Relaxed structures from a DFT study of these cases:
- bulk wurtzite GaN; stress-free
- bulk bcc W; stress-free
- a shorted capacitor of wurtzite GaN (0001) between W(110) electrodes; 8 cation planes thick, bcc W strained to fit the film, single domain

They can include metastable forms, forms that only their symmetry keeps from distorting, and reference structures, such as a clean host or a free molecule. Many lattices were held, and may come from another functional. Learned potentials proposed many of the starting structures, and made any amorphous part.

A periodic stack of film and electrode (40 Ga, 40 N and 30 W atoms), relaxed in r2SCAN+rVV10 with its third lattice vector free:
110
Lattice="0 5.5101 0 -7.9532 2.7551 0 2.8426 0.6434 31.8377" pbc="T T T"
Ga -4.879 2.684 0.13
Ga -6.403 5.492 0.066
N -1.693 2.794 1.824
N -0.13 5.563 1.804
N -3.259 5.561 1.916
N -4.897 2.791 2.012
N -6.481 5.52 1.969
Ga -1.692 0.975 2.544
Ga -3.266 3.725 2.533
Ga -0.128 3.729 2.505
Ga -6.514 3.689 2.582
Ga -4.861 6.434 2.584
N -1.691 0.971 4.485
N -6.488 3.707 4.51
N -3.281 3.716 4.482
N -0.117 3.729 4.459
N -4.879 6.46 4.513
Ga -4.876 2.799 5.134
Ga -1.695 2.804 5.138
Ga -6.484 5.556 5.133
Ga -3.28 5.551 5.14
Ga -0.119 5.549 5.156
N -4.882 2.804 7.075
N -1.7 2.803 7.078
N -6.48 5.558 7.075
N -3.289 5.557 7.079
N -0.116 5.553 7.089
Ga -6.475 3.721 7.725
Ga -3.293 3.721 7.728
Ga -0.112 3.718 7.739
Ga -4.884 6.475 7.722
Ga -1.704 6.478 7.735
N -6.477 3.722 9.666
N -3.295 3.724 9.668
N -0.115 3.722 9.675
N -4.886 6.478 9.663
N -1.706 6.478 9.673
Ga -4.885 2.805 10.317
Ga -1.707 2.804 10.321
Ga -6.474 5.559 10.317
Ga -3.298 5.559 10.322
Ga -0.114 5.562 10.323
N -4.884 2.801 12.257
N -1.709 2.803 12.26
N -6.476 5.556 12.257
N -3.299 5.559 12.263
N -0.114 5.558 12.263
Ga -6.472 3.72 12.909
Ga -3.298 3.723 12.915
Ga -0.116 3.715 12.906
Ga -4.89 6.477 12.915
Ga -1.707 6.477 12.913
N -6.463 3.709 14.848
N -0.114 3.703 14.843
N -3.298 3.724 14.856
N -4.894 6.473 14.861
N -1.702 6.474 14.855
Ga -4.876 2.796 15.51
Ga -1.711 2.806 15.505
Ga -6.483 5.537 15.507
Ga -0.103 5.541 15.477
Ga -3.299 5.564 15.512
N -1.714 2.82 17.45
N -0.075 5.536 17.401
N -3.292 5.568 17.448
N -4.857 2.783 17.473
N 1.471 2.76 17.454
Ga -0.162 1.843 18.132
Ga 1.521 4.594 18.14
Ga -1.661 4.69 18.137
Ga -4.88 4.613 18.169
Ga -3.271 7.391 18.21
W -4.639 2.95 20.556
W -1.85 6.569 20.614
W 0.715 2.04 20.65
W -1.939 3.811 20.653
W 0.641 4.818 20.666
W -4.581 5.691 20.665
W -0.608 2.928 22.785
W -5.909 3.853 22.789
W -3.271 4.765 22.753
W -0.631 5.691 22.804
W -5.912 6.62 22.773
W -3.279 7.527 22.773
W 0.723 2.005 24.971
W -4.599 2.94 24.957
W -1.951 3.859 24.976
W 0.713 4.757 24.988
W -4.599 5.701 24.974
W -1.942 6.618 24.954
W -3.281 4.816 27.144
W -3.31 7.587 27.144
W 2.044 1.087 27.211
W -0.592 2.879 27.183
W 2.055 3.839 27.201
W -0.589 5.662 27.171
N -0.639 2.842 29.243
W -2.007 6.788 29.231
W 0.515 4.723 29.332
W -4.518 8.44 29.321
W -2.132 4.172 29.407
W -4.626 5.822 29.387
W 0.979 1.736 29.577
N -3.556 4.266 31.017
N -5.053 7.102 31.069
N -0.579 4.377 31.237
N -2.026 7.049 31.357
Ga 2.503 0.782 31.674
Ga 1.149 3.34 31.686
Ga -0.358 6.218 31.765
